Relaxed structures from a DFT study of the reaction H* + H* → H2(g) (recombinative desorption) at neighbouring atoms of two dimers in one row (Si-H and Si-H) on otherwise clean Ge(001)-2×1, with its top layer of Si

They can include metastable forms and reference structures, such as a clean host or a free molecule. Learned potentials proposed many of the starting structures, and made any amorphous part.

A slab (Ge96H34Si16), relaxed in r2SCAN+rVV10 with the first 64 atoms held:
146
Lattice="16.001 0 0 0 16.001 0 0 0 22.5" pbc="T T F"
H 2 0.829 6
H 6 0.829 6
H 10.001 0.829 6
H 14.001 0.829 6
H 2 3.171 6
H 6 3.171 6
H 10.001 3.171 6
H 14.001 3.171 6
H 2 4.829 6
H 6 4.829 6
H 10.001 4.829 6
H 14.001 4.829 6
H 2 7.171 6
H 6 7.171 6
H 10.001 7.171 6
H 14.001 7.171 6
H 2 8.83 6
H 6 8.83 6
H 10.001 8.83 6
H 14.001 8.83 6
H 2 11.172 6
H 6 11.172 6
H 10.001 11.172 6
H 14.001 11.172 6
H 2 12.83 6
H 6 12.83 6
H 10.001 12.83 6
H 14.001 12.83 6
H 2 15.172 6
H 6 15.172 6
H 10.001 15.172 6
H 14.001 15.172 6
Ge 2 2 7
Ge 6 2 7
Ge 10.001 2 7
Ge 14.001 2 7
Ge 2 6 7
Ge 6 6 7
Ge 10.001 6 7
Ge 14.001 6 7
Ge 2 10.001 7
Ge 6 10.001 7
Ge 10.001 10.001 7
Ge 14.001 10.001 7
Ge 2 14.001 7
Ge 6 14.001 7
Ge 10.001 14.001 7
Ge 14.001 14.001 7
Ge 0 2 8.414
Ge 4 2 8.414
Ge 8.001 2 8.414
Ge 12.001 2 8.414
Ge 0 6 8.414
Ge 4 6 8.414
Ge 8.001 6 8.414
Ge 12.001 6 8.414
Ge 0 10.001 8.414
Ge 4 10.001 8.414
Ge 8.001 10.001 8.414
Ge 12.001 10.001 8.414
Ge 0 14.001 8.414
Ge 4 14.001 8.414
Ge 8.001 14.001 8.414
Ge 12.001 14.001 8.414
Ge 4.018 -0.001 9.83
Ge 12.013 0 9.829
Ge 15.924 0 9.82
Ge 4.067 3.998 9.813
Ge 7.979 4.003 9.824
Ge 12.068 4.003 9.824
Ge 15.986 3.999 9.822
Ge 4.012 8.001 9.823
Ge 7.923 8.004 9.818
Ge 12.023 8.002 9.821
Ge 15.929 8.002 9.816
Ge 4.076 12.003 9.816
Ge 7.994 11.992 9.841
Ge 12.07 11.995 9.829
Ge 15.99 12.003 9.825
Ge 7.932 15.999 9.828
Ge 2.038 3.999 11.119
Ge 10.029 3.989 11.127
Ge 1.958 8.003 11.12
Ge 9.967 8.013 11.106
Ge 2.045 12.006 11.119
Ge 1.958 15.999 11.119
Ge 9.966 15.982 11.136
Ge 10.052 11.992 11.161
Ge 6.02 3.989 11.34
Ge 14.035 3.995 11.345
Ge 5.964 8.013 11.348
Ge 13.974 8.01 11.346
Ge 6.025 12.015 11.349
Ge 14.038 12.015 11.347
Ge 5.97 15.99 11.361
Ge 13.966 15.999 11.353
Ge 1.997 1.999 12.49
Ge 10 1.994 12.503
Ge 1.996 6 12.489
Ge 9.991 6.016 12.466
Ge 1.999 10.004 12.489
Ge 9.969 9.959 12.533
Ge 1.999 14.002 12.5
Ge 9.977 13.997 12.525
Ge 5.994 1.998 12.829
Ge 13.998 2.001 12.829
Ge 5.964 5.994 12.794
Ge 14.017 6.001 12.804
Ge 5.985 10.018 12.82
Ge 14.01 10.014 12.816
Ge 13.98 14.007 12.837
Ge 6.021 13.998 12.853
Ge 0.125 1.897 14.134
Ge 8.116 1.879 14.14
Ge 3.867 2.102 14.134
Ge 11.872 2.103 14.137
Ge 3.862 5.895 14.136
Ge 11.883 5.926 14.081
Ge 8.087 6.032 14.077
Ge 0.126 6.105 14.133
Ge 0.128 9.906 14.128
Ge 3.867 10.113 14.136
Ge 8.1 10.063 14.116
Ge 11.91 10.182 14.149
Ge 3.878 13.896 14.137
Ge 8.154 14.023 14.149
Ge 0.115 14.11 14.134
Ge 11.861 13.89 14.153
Si 1.037 4 14.848
Si 9.05 3.976 14.836
Si 2.958 8.007 14.844
Si 11.146 8.062 14.846
Si 10.954 15.994 14.833
Si 1.033 12.011 14.851
Si 2.958 15.997 14.851
Si 8.789 8.034 15.23
Si 8.852 12.018 15.331
Si 11.27 4.033 15.526
Si 8.739 15.969 15.523
Si 0.733 0.001 15.567
Si 3.261 3.998 15.571
Si 0.733 8.007 15.559
Si 3.256 12.006 15.571
Si 11.288 12.024 15.643
H 8.472 7.972 16.687
H 8.215 11.987 16.681

A slab (Ge96H34Si16), relaxed in r2SCAN+rVV10 with the first 64 atoms held:
146
Lattice="16.001 0 0 0 16.001 0 0 0 25" pbc="T T F"
H 2 0.829 6
H 6 0.829 6
H 10.001 0.829 6
H 14.001 0.829 6
H 2 3.171 6
H 6 3.171 6
H 10.001 3.171 6
H 14.001 3.171 6
H 2 4.829 6
H 6 4.829 6
H 10.001 4.829 6
H 14.001 4.829 6
H 2 7.171 6
H 6 7.171 6
H 10.001 7.171 6
H 14.001 7.171 6
H 2 8.83 6
H 6 8.83 6
H 10.001 8.83 6
H 14.001 8.83 6
H 2 11.172 6
H 6 11.172 6
H 10.001 11.172 6
H 14.001 11.172 6
H 2 12.83 6
H 6 12.83 6
H 10.001 12.83 6
H 14.001 12.83 6
H 2 15.172 6
H 6 15.172 6
H 10.001 15.172 6
H 14.001 15.172 6
Ge 2 2 7
Ge 6 2 7
Ge 10.001 2 7
Ge 14.001 2 7
Ge 2 6 7
Ge 6 6 7
Ge 10.001 6 7
Ge 14.001 6 7
Ge 2 10.001 7
Ge 6 10.001 7
Ge 10.001 10.001 7
Ge 14.001 10.001 7
Ge 2 14.001 7
Ge 6 14.001 7
Ge 10.001 14.001 7
Ge 14.001 14.001 7
Ge 0 2 8.414
Ge 4 2 8.414
Ge 8.001 2 8.414
Ge 12.001 2 8.414
Ge 0 6 8.414
Ge 4 6 8.414
Ge 8.001 6 8.414
Ge 12.001 6 8.414
Ge 0 10.001 8.414
Ge 4 10.001 8.414
Ge 8.001 10.001 8.414
Ge 12.001 10.001 8.414
Ge 0 14.001 8.414
Ge 4 14.001 8.414
Ge 8.001 14.001 8.414
Ge 12.001 14.001 8.414
Ge 4.018 -0.001 9.83
Ge 12.013 0 9.829
Ge 15.924 0.001 9.82
Ge 4.067 3.998 9.813
Ge 7.979 4.003 9.824
Ge 12.068 4.003 9.824
Ge 15.986 3.999 9.822
Ge 4.012 8.001 9.823
Ge 7.923 8.004 9.817
Ge 12.023 8.002 9.821
Ge 15.929 8.002 9.816
Ge 4.076 12.003 9.816
Ge 7.994 11.992 9.842
Ge 12.07 11.995 9.829
Ge 15.99 12.003 9.825
Ge 7.932 15.999 9.828
Ge 2.038 3.999 11.119
Ge 10.029 3.988 11.127
Ge 1.958 8.003 11.12
Ge 9.967 8.012 11.105
Ge 2.045 12.006 11.119
Ge 1.957 15.999 11.119
Ge 9.966 15.981 11.136
Ge 10.052 11.992 11.162
Ge 6.02 3.989 11.34
Ge 14.035 3.995 11.345
Ge 5.964 8.013 11.348
Ge 13.974 8.01 11.346
Ge 6.025 12.015 11.349
Ge 14.039 12.015 11.347
Ge 5.97 15.99 11.361
Ge 13.966 15.999 11.353
Ge 1.997 1.999 12.49
Ge 10 1.994 12.503
Ge 1.996 6 12.489
Ge 9.991 6.015 12.464
Ge 1.999 10.004 12.489
Ge 9.969 9.959 12.533
Ge 1.998 14.002 12.5
Ge 9.977 13.997 12.526
Ge 5.993 1.998 12.83
Ge 13.999 2.001 12.829
Ge 5.964 5.995 12.794
Ge 14.018 6.001 12.804
Ge 5.985 10.018 12.82
Ge 14.011 10.014 12.816
Ge 13.981 14.007 12.837
Ge 6.021 13.998 12.854
Ge 0.125 1.896 14.134
Ge 8.116 1.878 14.14
Ge 3.866 2.102 14.135
Ge 11.872 2.102 14.136
Ge 3.862 5.895 14.136
Ge 11.883 5.925 14.08
Ge 8.087 6.032 14.076
Ge 0.126 6.106 14.134
Ge 0.128 9.906 14.128
Ge 3.866 10.114 14.136
Ge 8.1 10.063 14.116
Ge 3.878 13.896 14.138
Ge 8.154 14.023 14.149
Ge 0.115 14.11 14.135
Ge 11.91 10.183 14.15
Ge 11.861 13.89 14.153
Si 1.037 4 14.848
Si 9.049 3.975 14.836
Si 2.957 8.007 14.842
Si 11.145 8.062 14.845
Si 2.956 15.997 14.85
Si 10.954 15.993 14.832
Si 1.033 12.011 14.851
Si 8.788 8.035 15.23
Si 8.853 12.018 15.331
Si 11.269 4.033 15.523
Si 8.738 15.969 15.525
Si 0.733 0.001 15.569
Si 3.261 3.998 15.571
Si 0.733 8.007 15.561
Si 3.255 12.006 15.572
Si 11.288 12.024 15.643
H 8.472 7.972 16.686
H 8.215 11.987 16.681

A slab (Ge96H32Si16), relaxed in r2SCAN+rVV10 with the first 64 atoms held:
144
Lattice="16.001 0 0 0 16.001 0 0 0 25" pbc="T T F"
H 2 0.829 6
H 6 0.829 6
H 10.001 0.829 6
H 14.001 0.829 6
H 2 3.171 6
H 6 3.171 6
H 10.001 3.171 6
H 14.001 3.171 6
H 2 4.829 6
H 6 4.829 6
H 10.001 4.829 6
H 14.001 4.829 6
H 2 7.171 6
H 6 7.171 6
H 10.001 7.171 6
H 14.001 7.171 6
H 2 8.83 6
H 6 8.83 6
H 10.001 8.83 6
H 14.001 8.83 6
H 2 11.172 6
H 6 11.172 6
H 10.001 11.172 6
H 14.001 11.172 6
H 2 12.83 6
H 6 12.83 6
H 10.001 12.83 6
H 14.001 12.83 6
H 2 15.172 6
H 6 15.172 6
H 10.001 15.172 6
H 14.001 15.172 6
Ge 2 2 7
Ge 6 2 7
Ge 10.001 2 7
Ge 14.001 2 7
Ge 2 6 7
Ge 6 6 7
Ge 10.001 6 7
Ge 14.001 6 7
Ge 2 10.001 7
Ge 6 10.001 7
Ge 10.001 10.001 7
Ge 14.001 10.001 7
Ge 2 14.001 7
Ge 6 14.001 7
Ge 10.001 14.001 7
Ge 14.001 14.001 7
Ge 0 2 8.414
Ge 4 2 8.414
Ge 8.001 2 8.414
Ge 12.001 2 8.414
Ge 0 6 8.414
Ge 4 6 8.414
Ge 8.001 6 8.414
Ge 12.001 6 8.414
Ge 0 10.001 8.414
Ge 4 10.001 8.414
Ge 8.001 10.001 8.414
Ge 12.001 10.001 8.414
Ge 0 14.001 8.414
Ge 4 14.001 8.414
Ge 8.001 14.001 8.414
Ge 12.001 14.001 8.414
Ge 4.018 0 9.827
Ge 7.932 0.001 9.822
Ge 12.018 0.003 9.821
Ge 15.931 0.002 9.816
Ge 4.069 3.998 9.816
Ge 7.983 3.998 9.821
Ge 12.069 4 9.822
Ge 15.983 4 9.827
Ge 4.019 8 9.827
Ge 7.948 8.001 9.829
Ge 12.019 7.999 9.825
Ge 15.93 7.999 9.82
Ge 4.072 12.002 9.82
Ge 7.982 12.003 9.826
Ge 12.053 12 9.83
Ge 15.983 12.001 9.827
Ge 1.961 0.002 11.12
Ge 9.969 0.002 11.12
Ge 2.039 4.001 11.12
Ge 10.031 3.998 11.12
Ge 1.962 8 11.122
Ge 9.982 8.002 11.144
Ge 2.038 12.003 11.121
Ge 10.019 12 11.146
Ge 13.973 0.01 11.341
Ge 6.028 3.991 11.341
Ge 5.978 8.002 11.35
Ge 14.023 12 11.35
Ge 14.03 4.003 11.355
Ge 13.973 7.991 11.351
Ge 6.029 12.01 11.352
Ge 5.971 15.998 11.355
Ge 1.999 2.002 12.492
Ge 10.001 2 12.491
Ge 1.999 5.999 12.496
Ge 10.034 5.992 12.492
Ge 2 10.002 12.492
Ge 10.001 10 12.519
Ge 2 14.003 12.495
Ge 9.967 14.011 12.494
Ge 5.998 2 12.831
Ge 14.003 2 12.832
Ge 5.982 5.99 12.811
Ge 13.997 5.996 12.843
Ge 5.983 10.005 12.824
Ge 14.018 9.996 12.824
Ge 6.005 14.005 12.843
Ge 14.017 14.011 12.811
Ge 0.129 1.897 14.139
Ge 8.126 1.887 14.138
Ge 3.87 2.102 14.136
Ge 11.876 2.113 14.139
Ge 3.87 5.89 14.14
Ge 11.864 5.893 14.136
Ge 8.114 6.005 14.094
Ge 0.128 6.103 14.139
Ge 0.134 9.892 14.138
Ge 8.11 9.999 14.114
Ge 11.891 10.006 14.114
Ge 3.866 10.107 14.138
Ge 3.873 13.896 14.138
Ge 11.885 13.995 14.096
Ge 0.128 14.11 14.138
Ge 8.138 14.109 14.138
Si 9.087 3.957 14.847
Si 2.959 7.998 14.848
Si 1.036 12.002 14.849
Si 10.917 0.043 14.851
Si 1.039 4 14.858
Si 2.955 15.998 14.85
Si 11.171 7.966 15.14
Si 8.835 12.036 15.14
Si 8.867 7.994 15.204
Si 11.138 12.007 15.211
Si 0.733 0.002 15.577
Si 8.703 0.002 15.583
Si 3.265 3.995 15.575
Si 11.299 3.999 15.583
Si 0.739 7.996 15.577
Si 3.257 12.003 15.573

A slab (Ge96H36Si16), relaxed in r2SCAN+rVV10 with the first 64 atoms held:
148
Lattice="16.001 0 0 0 16.001 0 0 0 25" pbc="T T F"
H 2 0.829 6
H 6 0.829 6
H 10.001 0.829 6
H 14.001 0.829 6
H 2 3.171 6
H 6 3.171 6
H 10.001 3.171 6
H 14.001 3.171 6
H 2 4.829 6
H 6 4.829 6
H 10.001 4.829 6
H 14.001 4.829 6
H 2 7.171 6
H 6 7.171 6
H 10.001 7.171 6
H 14.001 7.171 6
H 2 8.83 6
H 6 8.83 6
H 10.001 8.83 6
H 14.001 8.83 6
H 2 11.172 6
H 6 11.172 6
H 10.001 11.172 6
H 14.001 11.172 6
H 2 12.83 6
H 6 12.83 6
H 10.001 12.83 6
H 14.001 12.83 6
H 2 15.172 6
H 6 15.172 6
H 10.001 15.172 6
H 14.001 15.172 6
Ge 2 2 7
Ge 6 2 7
Ge 10.001 2 7
Ge 14.001 2 7
Ge 2 6 7
Ge 6 6 7
Ge 10.001 6 7
Ge 14.001 6 7
Ge 2 10.001 7
Ge 6 10.001 7
Ge 10.001 10.001 7
Ge 14.001 10.001 7
Ge 2 14.001 7
Ge 6 14.001 7
Ge 10.001 14.001 7
Ge 14.001 14.001 7
Ge 0 2 8.414
Ge 4 2 8.414
Ge 8.001 2 8.414
Ge 12.001 2 8.414
Ge 0 6 8.414
Ge 4 6 8.414
Ge 8.001 6 8.414
Ge 12.001 6 8.414
Ge 0 10.001 8.414
Ge 4 10.001 8.414
Ge 8.001 10.001 8.414
Ge 12.001 10.001 8.414
Ge 0 14.001 8.414
Ge 4 14.001 8.414
Ge 8.001 14.001 8.414
Ge 12.001 14.001 8.414
Ge 4.02 -0.001 9.828
Ge 12.015 0 9.827
Ge 15.93 0.001 9.817
Ge 4.071 3.999 9.817
Ge 7.987 4 9.827
Ge 12.064 4.003 9.828
Ge 15.981 4.001 9.828
Ge 4.017 8 9.825
Ge 7.941 8.004 9.822
Ge 12.024 8.001 9.821
Ge 15.932 7.999 9.817
Ge 4.07 12.002 9.817
Ge 7.977 12.001 9.821
Ge 12.061 11.998 9.822
Ge 15.985 12.001 9.826
Ge 7.937 15.999 9.828
Ge 1.961 0 11.119
Ge 2.038 4.001 11.119
Ge 10.03 4.008 11.143
Ge 1.961 8 11.12
Ge 9.979 8.009 11.122
Ge 2.039 12.002 11.121
Ge 10.022 11.991 11.122
Ge 9.971 15.993 11.141
Ge 13.972 0.007 11.345
Ge 6.03 3.994 11.345
Ge 5.975 8.005 11.344
Ge 13.978 7.995 11.345
Ge 6.024 12.006 11.345
Ge 14.027 11.996 11.344
Ge 14.027 4.006 11.358
Ge 5.974 15.995 11.358
Ge 2.001 2 12.49
Ge 10.001 2 12.511
Ge 2.001 5.999 12.494
Ge 10.031 6.017 12.494
Ge 2.001 10 12.492
Ge 10.001 10 12.486
Ge 2 14.003 12.495
Ge 9.971 13.985 12.492
Ge 5.998 1.999 12.833
Ge 14.003 2.001 12.833
Ge 5.991 5.997 12.809
Ge 13.991 6.004 12.838
Ge 5.999 10.005 12.815
Ge 14.002 9.995 12.815
Ge 6.01 13.997 12.838
Ge 14.012 14.004 12.808
Ge 0.131 1.898 14.136
Ge 8.121 1.893 14.148
Ge 3.87 2.103 14.136
Ge 11.88 2.109 14.149
Ge 3.875 5.894 14.136
Ge 8.124 6.042 14.09
Ge 11.852 5.961 14.128
Ge 0.124 6.104 14.133
Ge 0.124 9.896 14.131
Ge 8.142 10.004 14.076
Ge 11.86 9.996 14.076
Ge 3.877 10.105 14.131
Ge 3.877 13.897 14.135
Ge 8.149 14.037 14.125
Ge 11.878 13.96 14.087
Ge 0.126 14.106 14.137
Si 1.044 4.003 14.849
Si 1.035 12 14.849
Si 10.935 0.021 14.856
Si 9.07 3.98 14.855
Si 2.969 8.001 14.851
Si 2.962 15.998 14.853
Si 8.822 8.022 15.289
Si 11.227 7.998 15.284
Si 8.775 12.002 15.283
Si 11.18 11.98 15.287
Si 11.283 4.032 15.527
Si 8.72 15.968 15.518
Si 0.736 0.002 15.569
Si 3.266 3.999 15.574
Si 0.743 8 15.558
Si 3.259 12 15.562
H 8.297 8.006 16.685
H 11.711 8.026 16.696
H 8.29 11.975 16.694
H 11.706 11.996 16.682

A slab (Ge96H34Si16), relaxed in r2SCAN+rVV10 with the first 64 atoms held:
146
Lattice="16.001 0 0 0 16.001 0 0 0 25" pbc="T T F"
H 2 0.829 6
H 6 0.829 6
H 10.001 0.829 6
H 14.001 0.829 6
H 2 3.171 6
H 6 3.171 6
H 10.001 3.171 6
H 14.001 3.171 6
H 2 4.829 6
H 6 4.829 6
H 10.001 4.829 6
H 14.001 4.829 6
H 2 7.171 6
H 6 7.171 6
H 10.001 7.171 6
H 14.001 7.171 6
H 2 8.83 6
H 6 8.83 6
H 10.001 8.83 6
H 14.001 8.83 6
H 2 11.172 6
H 6 11.172 6
H 10.001 11.172 6
H 14.001 11.172 6
H 2 12.83 6
H 6 12.83 6
H 10.001 12.83 6
H 14.001 12.83 6
H 2 15.172 6
H 6 15.172 6
H 10.001 15.172 6
H 14.001 15.172 6
Ge 2 2 7
Ge 6 2 7
Ge 10.001 2 7
Ge 14.001 2 7
Ge 2 6 7
Ge 6 6 7
Ge 10.001 6 7
Ge 14.001 6 7
Ge 2 10.001 7
Ge 6 10.001 7
Ge 10.001 10.001 7
Ge 14.001 10.001 7
Ge 2 14.001 7
Ge 6 14.001 7
Ge 10.001 14.001 7
Ge 14.001 14.001 7
Ge 0 2 8.414
Ge 4 2 8.414
Ge 8.001 2 8.414
Ge 12.001 2 8.414
Ge 0 6 8.414
Ge 4 6 8.414
Ge 8.001 6 8.414
Ge 12.001 6 8.414
Ge 0 10.001 8.414
Ge 4 10.001 8.414
Ge 8.001 10.001 8.414
Ge 12.001 10.001 8.414
Ge 0 14.001 8.414
Ge 4 14.001 8.414
Ge 8.001 14.001 8.414
Ge 12.001 14.001 8.414
Ge 4.018 0 9.827
Ge 12.014 -0.001 9.826
Ge 15.931 0.001 9.816
Ge 4.069 3.998 9.816
Ge 7.983 4.001 9.827
Ge 12.063 4.003 9.828
Ge 15.982 4 9.828
Ge 4.017 8 9.825
Ge 7.941 8.005 9.826
Ge 12.024 8.001 9.823
Ge 15.933 7.999 9.816
Ge 4.07 12.002 9.816
Ge 7.977 12 9.824
Ge 12.06 11.997 9.824
Ge 15.987 12.001 9.825
Ge 7.932 15.998 9.826
Ge 1.961 0 11.119
Ge 2.039 4.001 11.12
Ge 10.028 4.008 11.141
Ge 1.962 8 11.12
Ge 9.983 8.012 11.131
Ge 2.04 12.002 11.121
Ge 10.025 11.999 11.13
Ge 9.968 15.997 11.135
Ge 13.973 0.008 11.342
Ge 6.026 3.991 11.344
Ge 5.973 8.004 11.346
Ge 13.979 7.993 11.344
Ge 6.022 12.007 11.347
Ge 14.029 11.998 11.343
Ge 14.028 4.003 11.356
Ge 5.97 15.995 11.357
Ge 2 2 12.491
Ge 9.996 2.001 12.504
Ge 2 6 12.495
Ge 10.022 6.018 12.499
Ge 2 10.001 12.493
Ge 9.984 10.007 12.501
Ge 2 14.003 12.495
Ge 9.959 13.993 12.497
Ge 5.997 1.998 12.833
Ge 14.003 1.999 12.831
Ge 5.985 5.993 12.808
Ge 13.998 6.001 12.835
Ge 5.991 10.005 12.817
Ge 14.016 9.995 12.811
Ge 6.006 13.999 12.839
Ge 14.018 14.005 12.806
Ge 0.129 1.895 14.137
Ge 8.12 1.883 14.147
Ge 3.869 2.102 14.137
Ge 11.876 2.1 14.137
Ge 3.872 5.892 14.138
Ge 11.864 5.945 14.125
Ge 8.113 6.036 14.094
Ge 0.126 6.104 14.135
Ge 0.129 9.893 14.135
Ge 8.123 10.007 14.092
Ge 11.883 9.996 14.082
Ge 3.872 10.106 14.135
Ge 3.874 13.896 14.137
Ge 8.139 14.047 14.132
Ge 11.888 13.96 14.09
Ge 0.128 14.108 14.138
Si 10.927 0.015 14.845
Si 1.041 4 14.849
Si 9.065 3.972 14.844
Si 2.962 7.999 14.848
Si 1.034 12 14.849
Si 2.958 15.998 14.853
Si 11.219 7.99 15.232
Si 8.824 8.018 15.283
Si 8.768 12.009 15.281
Si 11.172 11.982 15.255
Si 11.278 4.018 15.517
Si 8.715 15.969 15.54
Si 0.734 0.001 15.576
Si 3.264 3.997 15.574
Si 0.738 7.997 15.57
Si 3.257 12.001 15.567
H 8.305 7.997 16.68
H 8.285 11.987 16.692
